Relaxed point defects in PtGeS (Pca21)

Each is one defect in a periodic cell, named by the atoms that it adds and removes. Nearby atoms may have rearranged, and its site needn't be the most stable one. Unless it was free, the lattice is the bulk crystal's, which may come from another functional.

One interstitial Ge atom (Ge17Pt16S16, charge +2), relaxed in r2SCAN:
49
Lattice="-5.8959 -5.9359 5.868 5.8959 -5.9359 5.868 -5.8959 5.9359 5.868" pbc="T T T"
Pt -0.081 -1.488 3.064
Ge -3.518 -5.052 5.051
Ge 2.282 -5.123 5.184
Ge -3.642 0.789 5.184
Ge -0.736 -0.812 5.37
Pt 0.023 -4.429 5.845
Pt -2.979 -1.477 5.877
S 3.657 -3.774 6.487
S -2.273 -3.739 6.497
S -5.228 -2.2 6.504
S 0.694 -2.179 6.528
S -2.3 2.207 6.507
S -5.269 3.66 6.471
Ge -4.672 -5.898 7.182
Ge 0.652 -5.155 8.101
Ge -2.322 -0.771 8.142
Ge -5.24 0.801 8.099
Ge -2.258 -6.718 8.193
Ge 3.578 -6.691 8.151
Pt -0.02 -7.41 8.774
Pt 2.883 -4.437 8.781
Pt -0.047 -1.478 8.77
Pt -5.925 -1.434 8.781
Pt -2.996 1.495 8.767
Pt -2.929 -4.436 8.912
S 2.237 -8.084 9.43
Ge -5.24 -5.13 9.415
S -0.686 -3.768 9.411
S -6.589 2.198 9.424
S -3.635 -8.128 9.467
S -6.762 -3.565 9.482
S -3.642 -2.134 9.468
Ge -0.726 -0.791 10.991
Ge -0.645 -6.766 11.059
Ge -6.541 -0.742 11.066
Ge -3.509 -5.173 11.267
Pt 0.032 -10.395 11.604
Pt -0.011 -4.491 11.69
Pt -8.808 -1.433 11.728
Pt -2.944 -1.445 11.73
Pt -2.901 -7.45 11.75
Pt -5.921 -4.425 11.8
S -2.242 -3.694 12.388
S -5.224 -2.144 12.381
Ge -2.283 -6.704 13.996
Ge -5.244 -5.142 14.033
Pt -2.946 -4.411 14.593
S -6.619 -3.724 15.239
S -3.665 -8.068 15.307

One interstitial Ge atom (Ge17Pt16S16, charge +4), relaxed in r2SCAN:
49
Lattice="-5.8959 -5.9359 5.868 5.8959 -5.9359 5.868 -5.8959 5.9359 5.868" pbc="T T T"
Ge -2.321 -0.835 2.314
Pt -0.055 -1.519 2.991
Pt -2.95 1.448 2.957
S -3.636 -2.197 3.629
Ge 2.308 -5.157 5.228
Ge -0.675 -0.769 5.233
Ge -3.617 0.795 5.229
Pt -5.845 -4.491 5.921
Pt 0.076 -4.435 5.896
Pt -2.918 -1.442 5.905
Pt -5.866 1.477 5.886
S 3.669 -3.784 6.533
S -2.264 2.213 6.529
Ge -3.55 -5.127 6.551
S -2.057 -3.557 6.568
S -5.19 -2.164 6.558
S 0.708 -2.124 6.565
S -5.233 3.723 6.579
Ge -8.071 -0.773 8.063
Ge 0.694 -5.165 8.158
Ge -2.276 -0.749 8.19
Ge -5.212 0.806 8.161
Ge -2.22 -6.782 8.326
Ge -5.368 -5.185 8.364
Pt 0.025 -7.43 8.841
Pt -5.878 -1.455 8.823
Pt -2.954 1.498 8.838
Pt -2.929 -4.438 8.875
Pt 0.057 -1.426 8.872
S -9.418 -2.204 9.439
S -3.649 -8.13 9.502
S -6.598 -3.697 9.489
S -0.642 -3.748 9.482
S -3.607 -2.16 9.487
S -6.595 2.157 9.46
Ge -10.115 0.105 10.174
Ge -0.622 -6.725 11.103
Ge -3.617 -5.171 11.121
Ge -6.526 -0.743 11.095
Ge -0.73 -0.849 11.201
Pt -2.897 -7.427 11.738
Pt -5.903 -4.414 11.68
Pt -8.825 -1.466 11.814
Pt -2.964 -1.494 11.762
S -2.262 -3.763 12.382
S -5.212 -2.15 12.396
Ge -5.323 -5.041 13.869
Pt -2.978 -4.462 14.562
S -6.578 -3.756 15.349

One interstitial Ge atom (Ge17Pt16S16, charge -2), loosely relaxed in r2SCAN:
49
Lattice="-5.8959 -5.9359 5.868 5.8959 -5.9359 5.868 -5.8959 5.9359 5.868" pbc="T T T"
Pt 0.044 -1.652 2.843
Ge -3.557 -5.179 5.154
Ge 2.316 -5.129 5.173
Ge -0.677 -0.854 5.177
Ge -3.601 0.736 5.16
Pt 0.03 -4.421 5.829
Pt -5.835 1.484 5.808
Pt -2.916 -1.513 5.855
S -5.142 3.715 6.407
S -2.239 -3.769 6.474
S 3.668 -3.796 6.524
S -5.206 -2.2 6.499
S 0.716 -2.176 6.478
S -2.244 2.132 6.534
Ge -4.971 -5.375 7.861
Ge -5.161 0.852 8.045
Ge 3.609 -6.882 8.059
Ge -2.256 -6.726 8.13
Ge 0.569 -5.138 8.095
Ge -8.139 -0.795 8.113
Ge -2.248 -0.783 8.112
Pt 2.817 -4.646 8.701
Pt -5.818 -1.306 8.746
Pt -0.031 -7.393 8.804
Pt -2.932 -4.471 8.777
Pt 0.014 -1.498 8.754
Pt -2.926 1.485 8.765
Ge -6.696 -4.992 9.307
S 2.264 -8.158 9.443
S -3.586 -8.133 9.431
S -0.724 -3.739 9.427
S -3.615 -2.136 9.398
S -6.565 2.134 9.392
S -6.636 -2.976 10.065
Ge -0.628 -0.819 11.003
Ge -0.64 -6.723 11.071
Ge -3.577 -5.159 11.069
Ge -6.499 -0.729 11.108
Pt 0.087 -10.434 11.633
Pt -2.889 -7.422 11.721
Pt -2.903 -1.477 11.662
Pt -8.765 -1.449 11.726
Pt -5.819 -4.525 11.81
S -2.224 -3.769 12.354
S -5.13 -2.078 12.461
Ge -5.195 -5.188 14.027
Pt -2.947 -4.485 14.644
S -3.62 -8.155 15.274
S -6.551 -3.776 15.3

One interstitial Ge atom (Ge17Pt16S16, charge +3, atomic moments summing to 0.8 μB), loosely relaxed in r2SCAN:
49
Lattice="-5.8959 -5.9359 5.868 5.8959 -5.9359 5.868 -5.8959 5.9359 5.868" pbc="T T T"
Ge -2.31 -0.834 2.307
Pt -2.943 1.447 2.942
Pt -0.048 -1.521 2.988
S -3.623 -2.2 3.622
Ge 2.302 -5.158 5.22
Ge -0.67 -0.77 5.231
Ge -3.611 0.797 5.217
Pt 0.07 -4.439 5.89
Pt -2.919 -1.438 5.897
Pt -5.857 1.481 5.88
Pt -5.877 -4.466 5.962
Ge -3.564 -5.13 6.543
S 3.654 -3.778 6.526
S -2.259 2.199 6.53
S -2.063 -3.556 6.585
S -5.192 -2.153 6.565
S 0.714 -2.13 6.55
S -5.223 3.731 6.571
Ge -8.097 -0.786 8.085
Ge 0.696 -5.159 8.156
Ge -2.289 -0.75 8.183
Ge -5.221 0.805 8.159
Ge -2.212 -6.772 8.331
Ge -5.353 -5.183 8.36
Pt 0.033 -7.425 8.847
Pt -5.888 -1.454 8.829
Pt 0.005 -1.44 8.847
Pt -2.961 1.498 8.829
Pt -2.924 -4.434 8.889
S -9.442 -2.239 9.448
S -3.642 -8.126 9.5
S -6.599 -3.7 9.487
S -0.643 -3.745 9.481
S -3.613 -2.154 9.49
S -6.6 2.156 9.46
Ge -10.106 0.085 10.172
Ge -0.623 -6.721 11.109
Ge -3.608 -5.162 11.129
Ge -6.527 -0.752 11.107
Ge -0.714 -0.821 11.177
Pt -2.899 -7.423 11.741
Pt -5.9 -4.414 11.685
Pt -2.948 -1.487 11.758
Pt -8.792 -1.485 11.856
S -2.247 -3.748 12.364
S -5.201 -2.151 12.4
Ge -5.324 -5.058 13.874
Pt -2.979 -4.462 14.569
S -6.572 -3.752 15.339

One interstitial Ge atom (Ge17Pt16S16, charge -1, atomic moments summing to 0.8 μB), loosely relaxed in r2SCAN:
49
Lattice="-5.8959 -5.9359 5.868 5.8959 -5.9359 5.868 -5.8959 5.9359 5.868" pbc="T T T"
Pt 0.049 -1.643 2.846
Ge -3.558 -5.174 5.146
Ge 2.319 -5.135 5.181
Ge -0.672 -0.865 5.188
Ge -3.604 0.739 5.175
Pt 0.038 -4.424 5.843
Pt -5.84 1.485 5.815
Pt -2.918 -1.512 5.858
S -5.164 3.724 6.422
S -2.239 -3.772 6.477
S 3.67 -3.792 6.525
S -5.201 -2.195 6.5
S 0.721 -2.173 6.484
S -2.26 2.137 6.54
Ge -4.948 -5.375 7.845
Ge 3.606 -6.878 8.067
Ge -2.249 -6.736 8.127
Ge 0.582 -5.155 8.103
Ge -8.138 -0.792 8.109
Ge -2.252 -0.782 8.116
Ge -5.162 0.848 8.056
Pt 2.829 -4.626 8.726
Pt -0.023 -7.418 8.8
Pt -2.913 -4.471 8.767
Pt 0.012 -1.5 8.756
Pt -5.817 -1.317 8.76
Pt -2.926 1.486 8.774
Ge -6.66 -4.978 9.295
S 2.268 -8.156 9.443
S -3.585 -8.131 9.427
S -0.702 -3.745 9.43
S -3.609 -2.147 9.403
S -6.562 2.138 9.404
S -6.713 -2.968 10.038
Ge -0.636 -0.811 11.001
Ge -0.637 -6.726 11.068
Ge -3.573 -5.16 11.052
Ge -6.507 -0.719 11.112
Pt 0.082 -10.428 11.631
Pt -2.89 -7.423 11.717
Pt -8.78 -1.452 11.726
Pt -2.905 -1.487 11.668
Pt -5.82 -4.483 11.781
S -2.235 -3.776 12.348
S -5.149 -2.112 12.437
Ge -5.192 -5.194 14.011
Pt -2.941 -4.482 14.636
S -3.626 -8.148 15.277
S -6.542 -3.783 15.292

One interstitial S atom (Ge16Pt16S17, charge +2), loosely relaxed in r2SCAN:
49
Lattice="-5.8959 -5.9359 5.868 5.8959 -5.9359 5.868 -5.8959 5.9359 5.868" pbc="T T T"
Pt -0.048 -1.52 2.908
Pt -2.816 1.567 3.013
Ge 2.28 -5.173 5.17
Ge -3.633 -5.134 5.175
Ge -0.655 -0.833 5.187
Ge -3.499 0.757 5.282
Pt -0.043 -4.546 5.659
Pt -2.929 -1.506 5.84
S 3.593 -3.776 6.509
S -2.321 -3.732 6.466
S -5.234 -2.194 6.456
S 0.67 -2.239 6.491
S -2.259 2.196 6.522
S -5.243 3.754 6.489
S -0.185 -5.607 7.665
Ge -2.407 -6.758 8.112
Ge 3.587 -6.695 8.139
Ge -5.244 -5.224 8.072
Ge -2.315 -0.776 8.103
Ge -5.212 0.732 8.087
Pt -0.116 -7.635 8.719
Pt -5.931 -1.52 8.701
Pt -3.035 -4.486 8.776
Pt -0.035 -1.395 8.77
Pt -2.981 1.473 8.778
Ge 0.786 -4.334 9.103
S 2.274 -8.111 9.416
S -6.489 -3.805 9.406
S -3.677 -2.164 9.414
S -9.483 -2.067 9.45
S -6.567 2.132 9.381
S -3.686 -8.159 9.461
S -1.087 -3.374 9.737
Ge -6.623 -0.902 10.932
Ge -0.703 -6.8 11.007
Ge -3.632 -5.189 11.05
Ge -0.695 -0.76 11.073
Pt -0.002 -10.397 11.717
Pt -2.957 -7.445 11.701
Pt -5.879 -4.492 11.684
Pt 0.018 -4.5 11.679
Pt -8.868 -1.48 11.704
Pt -2.956 -1.474 11.726
S -5.232 -2.256 12.285
S -2.3 -3.788 12.394
Ge -2.275 -6.691 13.917
Ge -5.222 -5.129 13.95
Pt -2.973 -4.458 14.636
S -6.601 -3.816 15.323

One interstitial S atom (Ge16Pt16S17, charge +4), loosely relaxed in r2SCAN:
49
Lattice="-5.8959 -5.9359 5.868 5.8959 -5.9359 5.868 -5.8959 5.9359 5.868" pbc="T T T"
Pt -0.074 -1.482 2.875
S 2.021 -2.423 3.617
Ge -3.651 -5.096 5.105
Ge -0.695 -0.752 5.144
Ge 2.309 -5.174 5.16
Ge -3.577 0.83 5.153
Pt 0.053 -4.421 5.775
Pt -2.949 -1.452 5.787
Pt -5.838 1.525 5.83
S -2.278 -3.671 6.395
S 3.631 -3.769 6.483
S -5.192 -2.22 6.48
S 0.659 -2.15 6.499
S -2.264 2.187 6.474
S -5.209 3.777 6.463
S -1.836 -6.265 7.39
Ge 3.589 -6.682 8.062
Ge -5.271 -5.164 8.08
Ge 0.749 -5.067 8.059
Ge -2.259 -0.812 8.059
Ge -8.158 -0.741 8.149
Ge -5.228 0.777 8.085
Pt -0.018 -7.38 8.699
Pt -2.944 -4.455 8.727
Pt -5.89 -1.505 8.707
Pt -2.963 1.424 8.739
Pt 2.969 -4.424 8.763
Pt -0.011 -1.472 8.752
S 2.189 -8.057 9.372
S -6.564 -3.759 9.397
S -0.632 -3.749 9.39
S -3.614 -2.255 9.384
S -6.616 2.168 9.379
Ge -2.397 -6.78 9.516
Ge -6.455 -0.759 10.914
Ge -0.661 -0.784 11.014
Ge -0.494 -6.673 11.185
Ge -3.679 -5.069 11.186
Pt -8.803 -1.459 11.63
Pt 0.007 -10.395 11.681
Pt -5.922 -4.421 11.696
Pt -2.916 -1.493 11.68
Pt -2.975 -7.438 11.784
S -2.24 -3.737 12.34
S -5.198 -2.157 12.304
Ge -5.275 -5.135 13.968
Pt -3.004 -4.424 14.595
S -3.603 -8.072 15.31
S -6.609 -3.77 15.277

One interstitial S atom (Ge16Pt16S17, charge +3, atomic moments summing to 0.8 μB), loosely relaxed in r2SCAN:
49
Lattice="-5.8959 -5.9359 5.868 5.8959 -5.9359 5.868 -5.8959 5.9359 5.868" pbc="T T T"
Pt -0.069 -1.475 2.88
S 2.046 -2.392 3.625
Ge -3.627 -5.118 5.125
Ge -3.595 0.802 5.141
Ge 2.318 -5.149 5.155
Ge -0.694 -0.761 5.151
Pt 0.056 -4.415 5.774
Pt -2.947 -1.47 5.792
Pt -5.847 1.514 5.822
S -2.278 -3.711 6.43
S 3.638 -3.759 6.483
S -5.192 -2.215 6.471
S 0.659 -2.15 6.495
S -2.275 2.159 6.452
S -5.204 3.769 6.461
S -1.78 -6.41 7.326
Ge 3.595 -6.682 8.067
Ge -5.254 -5.148 8.113
Ge 0.723 -5.081 8.058
Ge -2.265 -0.796 8.055
Ge -8.164 -0.743 8.144
Ge -5.226 0.791 8.078
Pt -0.007 -7.41 8.681
Pt -5.891 -1.49 8.702
Pt -0.023 -1.473 8.747
Pt -2.958 1.446 8.73
Pt 2.949 -4.428 8.754
Pt -2.994 -4.399 8.861
S 2.204 -8.068 9.379
Ge -2.421 -6.696 9.436
S -6.583 -3.753 9.4
S -0.659 -3.75 9.399
S -3.626 -2.165 9.389
S -6.608 2.173 9.382
Ge -6.44 -0.751 10.909
Ge -0.646 -0.782 11.018
Ge -0.553 -6.689 11.183
Ge -3.674 -5.058 11.213
Pt -8.789 -1.513 11.574
Pt 0.023 -10.4 11.695
Pt -5.924 -4.427 11.707
Pt -2.907 -1.469 11.678
Pt -2.96 -7.419 11.781
S -5.18 -2.163 12.292
S -2.237 -3.718 12.362
Ge -5.269 -5.14 13.978
Pt -3.001 -4.427 14.611
S -3.629 -8.09 15.271
S -6.601 -3.773 15.279

One interstitial S atom (Ge16Pt16S17, charge +1, atomic moments summing to 0.8 μB), loosely relaxed in r2SCAN:
49
Lattice="-5.8959 -5.9359 5.868 5.8959 -5.9359 5.868 -5.8959 5.9359 5.868" pbc="T T T"
Pt -0.059 -1.5 2.89
Pt -2.836 1.575 3.048
Ge 2.251 -5.159 5.174
Ge -3.638 -5.133 5.17
Ge -0.663 -0.819 5.174
Ge -3.498 0.765 5.325
Pt -0.063 -4.465 5.624
Pt -2.933 -1.506 5.847
S 3.577 -3.779 6.518
S -2.316 -3.74 6.465
S -5.236 -2.197 6.475
S 0.652 -2.221 6.483
S -2.249 2.215 6.53
S -5.238 3.762 6.486
S 0.051 -5.716 7.531
Ge -2.334 -6.737 8.115
Ge 3.569 -6.68 8.135
Ge -5.234 -5.209 8.076
Ge -2.318 -0.773 8.11
Ge -5.232 0.752 8.11
Pt -5.937 -1.508 8.717
Pt -0.136 -7.65 8.833
Pt -3.012 -4.475 8.758
Pt -0.046 -1.395 8.765
Pt -2.989 1.476 8.788
Ge 0.771 -4.566 9.149
S -6.617 2.183 9.335
S -3.689 -8.136 9.445
S 2.248 -8.111 9.425
S -6.49 -3.794 9.399
S -3.676 -2.166 9.415
S -1.018 -3.414 9.653
Ge -6.625 -0.855 10.934
Ge -3.627 -5.18 11.035
Ge -0.72 -6.789 11.059
Ge -0.699 -0.768 11.066
Pt -0.008 -10.405 11.718
Pt -2.974 -7.44 11.71
Pt -5.878 -4.484 11.672
Pt 0.015 -4.496 11.711
Pt -8.854 -1.467 11.707
Pt -2.959 -1.476 11.715
S -5.227 -2.268 12.277
S -2.296 -3.779 12.378
Ge -2.292 -6.696 13.938
Ge -5.238 -5.13 13.943
Pt -2.994 -4.45 14.624
S -3.607 -8.015 15.317
S -6.626 -3.846 15.335

Pt in place of one Ge atom (Ge15Pt17S16, charge +2), loosely relaxed in r2SCAN:
48
Lattice="-5.8959 -5.9359 5.868 5.8959 -5.9359 5.868 -5.8959 5.9359 5.868" pbc="T T T"
Pt -0.05 -1.581 2.975
Ge -3.594 -5.151 5.18
Ge 2.297 -5.165 5.191
Ge -0.666 -0.831 5.239
Ge -3.594 0.777 5.196
Pt 0.038 -4.459 5.845
Pt -5.859 1.473 5.848
Pt -2.92 -1.493 5.857
S -2.247 -3.761 6.493
S 3.629 -3.761 6.479
S -5.192 -2.163 6.5
S 0.714 -2.2 6.519
S -2.25 2.171 6.494
S -5.207 3.792 6.503
Ge 3.596 -6.77 8.13
Ge -2.256 -6.743 8.132
Ge 0.676 -5.184 8.104
Pt -5.245 -5.138 8.14
Ge -8.153 -0.797 8.124
Ge -2.275 -0.804 8.12
Ge -5.209 0.785 8.103
Pt 0.002 -7.441 8.795
Pt 2.946 -4.485 8.786
Pt -2.874 -4.44 8.823
Pt -5.89 -1.483 8.771
Pt -0.01 -1.503 8.766
Pt -2.956 1.459 8.787
S -3.604 -8.134 9.444
S -6.51 -3.829 9.399
S -0.67 -3.806 9.427
S -9.489 -2.19 9.443
S 2.267 -8.134 9.457
S -3.596 -2.165 9.453
S -6.577 2.178 9.46
Ge -6.544 -0.798 11.046
Ge -0.675 -0.814 11.019
Ge -0.645 -6.739 11.053
Ge -3.56 -5.165 11.091
Pt -0.01 -10.394 11.626
Pt -2.899 -7.431 11.721
Pt -5.847 -4.484 11.701
Pt -8.812 -1.477 11.722
Pt -2.918 -1.49 11.72
S -2.245 -3.759 12.379
S -5.207 -2.188 12.365
Ge -5.199 -5.181 13.979
Pt -2.947 -4.458 14.646
S -6.553 -3.816 15.306

Pt in place of one Ge atom (Ge15Pt17S16, charge -2, atomic moments summing to 1.7 μB), loosely relaxed in r2SCAN:
48
Lattice="-5.8959 -5.9359 5.868 5.8959 -5.9359 5.868 -5.8959 5.9359 5.868" pbc="T T T"
Ge -2.219 -0.796 2.266
Pt -0.043 -1.605 2.98
Ge 2.29 -5.17 5.189
Ge -3.659 -5.146 5.235
Ge -0.648 -0.813 5.189
Ge -3.583 0.767 5.187
Pt 0.029 -4.485 5.853
Pt -2.908 -1.496 5.862
Pt -5.839 1.468 5.863
S -2.247 -3.782 6.515
S 3.623 -3.778 6.477
S -5.216 -2.202 6.488
S 0.697 -2.187 6.51
S -2.264 2.156 6.489
S -5.215 3.758 6.523
Pt -5.161 -5.166 8.038
Ge -2.31 -6.692 8.149
Ge 0.692 -5.154 8.132
Ge -8.163 -0.804 8.133
Ge -2.269 -0.807 8.139
Ge -5.23 0.742 8.125
Pt -0.023 -7.406 8.761
Pt 2.956 -4.481 8.784
Pt -5.909 -1.51 8.787
Pt 0.009 -1.473 8.794
Pt -2.974 1.456 8.776
Pt -2.803 -4.441 8.896
S -3.615 -8.145 9.444
S 2.282 -8.116 9.432
S -6.52 -3.832 9.39
S -0.57 -3.741 9.463
S -3.596 -2.202 9.453
S -6.58 2.099 9.46
Ge -0.644 -6.728 11.05
Ge -3.594 -5.173 11.048
Ge -6.554 -0.816 11.052
Ge -0.652 -0.774 11.063
Pt -0.063 -10.36 11.553
Pt -2.907 -7.429 11.726
Pt -5.851 -4.49 11.71
Pt -8.817 -1.474 11.736
Pt -2.901 -1.488 11.727
S -2.248 -3.781 12.381
S -5.208 -2.182 12.364
Ge -5.221 -5.15 13.982
Pt -2.959 -4.488 14.673
S -6.584 -3.741 15.198
S -3.6 -8.114 15.313

Pt in place of one Ge atom (Ge15Pt17S16, charge -4), loosely relaxed in r2SCAN:
48
Lattice="-5.8959 -5.9359 5.868 5.8959 -5.9359 5.868 -5.8959 5.9359 5.868" pbc="T T T"
Ge -2.186 -0.781 2.283
Pt -2.946 1.457 2.93
Pt -0.044 -1.652 3.016
Ge 2.303 -5.159 5.204
Ge -0.652 -0.804 5.176
Ge -3.587 0.776 5.192
Ge -3.677 -5.154 5.393
Pt 0.042 -4.491 5.861
Pt -2.914 -1.477 5.865
Pt -5.843 1.472 5.872
S 3.619 -3.76 6.489
S -2.202 -3.748 6.53
S -5.225 -2.194 6.482
S 0.691 -2.176 6.518
S -2.248 2.14 6.499
S -5.221 3.729 6.536
Pt -5.003 -5.379 7.797
Ge -2.391 -6.665 8.128
Ge 0.687 -5.144 8.142
Ge -8.181 -0.806 8.149
Ge -2.279 -0.793 8.143
Ge -5.242 0.725 8.131
Pt -0.06 -7.387 8.752
Pt -5.924 -1.516 8.789
Pt -0.005 -1.458 8.801
Pt -2.992 1.458 8.781
Pt -2.798 -4.407 8.86
Pt -8.877 1.426 8.858
S -6.498 -3.876 9.333
S 2.27 -8.107 9.437
S -3.626 -8.152 9.454
S -0.577 -3.72 9.481
S -3.613 -2.187 9.451
S -6.604 2.055 9.471
Ge -0.655 -6.715 11.046
Ge -3.585 -5.15 11.028
Ge -6.538 -0.834 11.054
Ge -0.632 -0.747 11.093
Pt -0.062 -10.296 11.491
Pt -2.916 -7.413 11.727
Pt -5.85 -4.492 11.689
Pt -8.783 -1.483 11.724
Pt -2.886 -1.47 11.737
S -2.251 -3.773 12.387
S -5.181 -2.184 12.373
Ge -5.221 -5.139 13.978
S -6.604 -3.725 15.175
S -3.618 -8.121 15.311

Pt in place of one Ge atom (Ge15Pt17S16, charge +1, atomic moments summing to 0.8 μB), loosely relaxed in r2SCAN:
48
Lattice="-5.8959 -5.9359 5.868 5.8959 -5.9359 5.868 -5.8959 5.9359 5.868" pbc="T T T"
Pt -0.035 -1.556 2.963
Ge -3.584 -5.165 5.189
Ge 2.305 -5.165 5.193
Ge -0.662 -0.823 5.227
Ge -3.594 0.773 5.201
Pt 0.041 -4.465 5.84
Pt -2.919 -1.496 5.854
Pt -5.854 1.47 5.852
S -2.24 -3.768 6.487
S 3.639 -3.771 6.486
S -5.197 -2.179 6.493
S 0.709 -2.197 6.509
S -2.25 2.159 6.509
S -5.196 3.772 6.501
Ge 3.609 -6.755 8.13
Ge -2.269 -6.742 8.114
Ge 0.673 -5.187 8.105
Ge -8.159 -0.8 8.122
Ge -2.274 -0.808 8.124
Ge -5.209 0.771 8.108
Pt -5.274 -5.07 8.182
Pt -0.006 -7.443 8.786
Pt -2.854 -4.456 8.792
Pt 2.924 -4.482 8.794
Pt -5.9 -1.488 8.776
Pt -0.007 -1.503 8.769
Pt -2.956 1.456 8.787
S -3.6 -8.132 9.44
S 2.272 -8.132 9.447
S -0.653 -3.798 9.428
S -3.601 -2.181 9.444
S -6.566 2.187 9.449
S -6.612 -3.781 9.477
Ge -6.539 -0.8 11.045
Ge -0.655 -0.816 11.031
Ge -0.645 -6.738 11.051
Ge -3.569 -5.165 11.062
Pt 0.024 -10.405 11.619
Pt -2.9 -7.433 11.718
Pt -5.854 -4.485 11.721
Pt -8.799 -1.49 11.71
Pt -2.911 -1.491 11.718
S -2.247 -3.766 12.369
S -5.203 -2.188 12.361
Ge -5.196 -5.182 13.986
Pt -2.939 -4.463 14.65
S -3.612 -8.122 15.302
S -6.55 -3.812 15.3

Pt in place of one Ge atom (Ge15Pt17S16, charge -1, atomic moments summing to 2.5 μB), loosely relaxed in r2SCAN:
48
Lattice="-5.8959 -5.9359 5.868 5.8959 -5.9359 5.868 -5.8959 5.9359 5.868" pbc="T T T"
Ge -2.246 -0.808 2.269
Pt -0.052 -1.614 2.972
Ge -3.62 -5.156 5.216
Ge 2.302 -5.164 5.189
Ge -0.651 -0.818 5.194
Ge -3.585 0.769 5.19
Pt 0.038 -4.486 5.85
Pt -2.91 -1.494 5.859
Pt -5.842 1.469 5.854
S -2.241 -3.776 6.504
S 3.637 -3.776 6.482
S -5.21 -2.187 6.489
S 0.701 -2.189 6.505
S -2.257 2.158 6.494
S -5.207 3.759 6.516
Ge -2.296 -6.706 8.135
Pt -5.229 -5.158 8.134
Ge 0.686 -5.168 8.121
Ge -8.165 -0.804 8.128
Ge -2.269 -0.799 8.13
Ge -5.224 0.751 8.117
Pt -0.02 -7.42 8.771
Pt 2.944 -4.481 8.788
Pt -2.835 -4.431 8.835
Pt -5.907 -1.5 8.781
Pt 0 -1.484 8.783
Pt -2.969 1.462 8.776
S -3.615 -8.133 9.443
S 2.275 -8.124 9.439
S -6.559 -3.794 9.427
S -0.599 -3.765 9.447
S -3.597 -2.183 9.445
S -6.58 2.102 9.456
Ge -0.645 -6.728 11.049
Ge -3.58 -5.162 11.048
Ge -6.546 -0.813 11.052
Ge -0.644 -0.784 11.052
Pt -0.004 -10.372 11.597
Pt -2.904 -7.428 11.721
Pt -5.852 -4.486 11.711
Pt -8.808 -1.481 11.727
Pt -2.901 -1.484 11.723
S -2.245 -3.775 12.374
S -5.201 -2.186 12.363
Ge -5.216 -5.161 13.983
Pt -2.957 -4.485 14.663
S -6.576 -3.766 15.238
S -3.608 -8.115 15.309

Pt in place of one Ge atom (Ge15Pt17S16, charge -3, atomic moments summing to 0.8 μB), loosely relaxed in r2SCAN:
48
Lattice="-5.8959 -5.9359 5.868 5.8959 -5.9359 5.868 -5.8959 5.9359 5.868" pbc="T T T"
Ge -2.15 -0.755 2.26
Pt -0.061 -1.698 3.048
Ge 2.311 -5.161 5.2
Ge -3.641 -5.135 5.228
Ge -0.642 -0.822 5.205
Ge -3.584 0.769 5.187
Pt 0.041 -4.495 5.858
Pt -2.906 -1.492 5.858
Pt -5.837 1.47 5.862
S -2.235 -3.779 6.502
S 3.648 -3.762 6.479
S -5.207 -2.19 6.481
S 0.706 -2.191 6.522
S -2.261 2.153 6.49
S -5.212 3.756 6.545
Ge -2.323 -6.683 8.14
Pt -5.303 -5.28 8.061
Ge 0.687 -5.142 8.143
Ge -8.165 -0.806 8.125
Ge -2.276 -0.807 8.14
Ge -5.225 0.727 8.122
Pt -0.026 -7.395 8.759
Pt 2.945 -4.472 8.797
Pt -2.86 -4.431 8.829
Pt -5.913 -1.516 8.785
Pt 0 -1.47 8.804
Pt -2.973 1.454 8.778
S -3.609 -8.154 9.45
S 2.29 -8.094 9.415
S -6.533 -3.833 9.385
S -3.608 -2.201 9.446
S -0.602 -3.735 9.467
S -6.587 2.043 9.464
Ge -0.641 -6.72 11.045
Ge -3.602 -5.167 11.006
Ge -6.544 -0.826 11.056
Ge -0.626 -0.742 11.083
Pt -0.006 -10.31 11.549
Pt -2.901 -7.421 11.716
Pt -5.853 -4.492 11.711
Pt -8.815 -1.466 11.733
Pt -2.877 -1.474 11.732
S -2.248 -3.777 12.374
S -5.188 -2.179 12.369
Ge -5.221 -5.146 13.983
Pt -2.959 -4.497 14.663
S -6.585 -3.736 15.189
S -3.612 -8.091 15.312

Pt in place of one S atom (Ge16Pt17S15, charge +2), loosely relaxed in r2SCAN:
48
Lattice="-5.8959 -5.9359 5.868 5.8959 -5.9359 5.868 -5.8959 5.9359 5.868" pbc="T T T"
Ge -2.266 -0.807 2.279
Pt 0.003 -1.509 2.933
Pt -2.938 1.469 2.934
S -3.611 -2.184 3.604
Ge -3.63 -5.172 5.214
Ge 2.307 -5.167 5.223
Ge -0.568 -0.754 5.192
Ge -3.543 0.786 5.21
Pt -2.816 -1.468 5.837
Pt 0.03 -4.453 5.884
Pt -5.812 1.402 5.922
S -2.285 -3.786 6.536
S 3.649 -3.77 6.548
Pt -5.245 -2.076 6.516
S 0.694 -2.148 6.53
S -2.233 2.168 6.543
S -5.186 3.712 6.558
Ge -5.214 -5.157 8.129
Ge 0.701 -5.151 8.133
Ge -2.236 -0.806 8.137
Ge -2.28 -6.737 8.152
Ge -8.178 -0.803 8.185
Ge -5.201 0.768 8.234
Pt 0 -7.429 8.785
Pt -2.95 -4.47 8.811
Pt 0.013 -1.522 8.802
Pt -8.858 1.464 8.824
Pt -2.943 1.468 8.821
Pt -5.946 -1.474 8.922
S -3.619 -8.128 9.477
S -6.56 -3.788 9.471
S -0.657 -3.819 9.473
S -9.514 -2.204 9.475
S -3.598 -2.19 9.45
S -6.578 2.174 9.48
Ge -0.752 -6.783 10.987
Ge -0.662 -0.903 11.05
Ge -3.588 -5.14 11.087
Ge -6.576 -0.759 11.165
Pt -0.013 -10.465 11.715
Pt -2.912 -1.511 11.747
Pt -2.939 -7.427 11.761
Pt -5.849 -4.452 11.755
Pt -8.824 -1.508 11.763
S -2.233 -3.791 12.411
S -5.201 -2.157 12.408
Ge -5.206 -5.177 14.016
S -6.573 -3.82 15.34
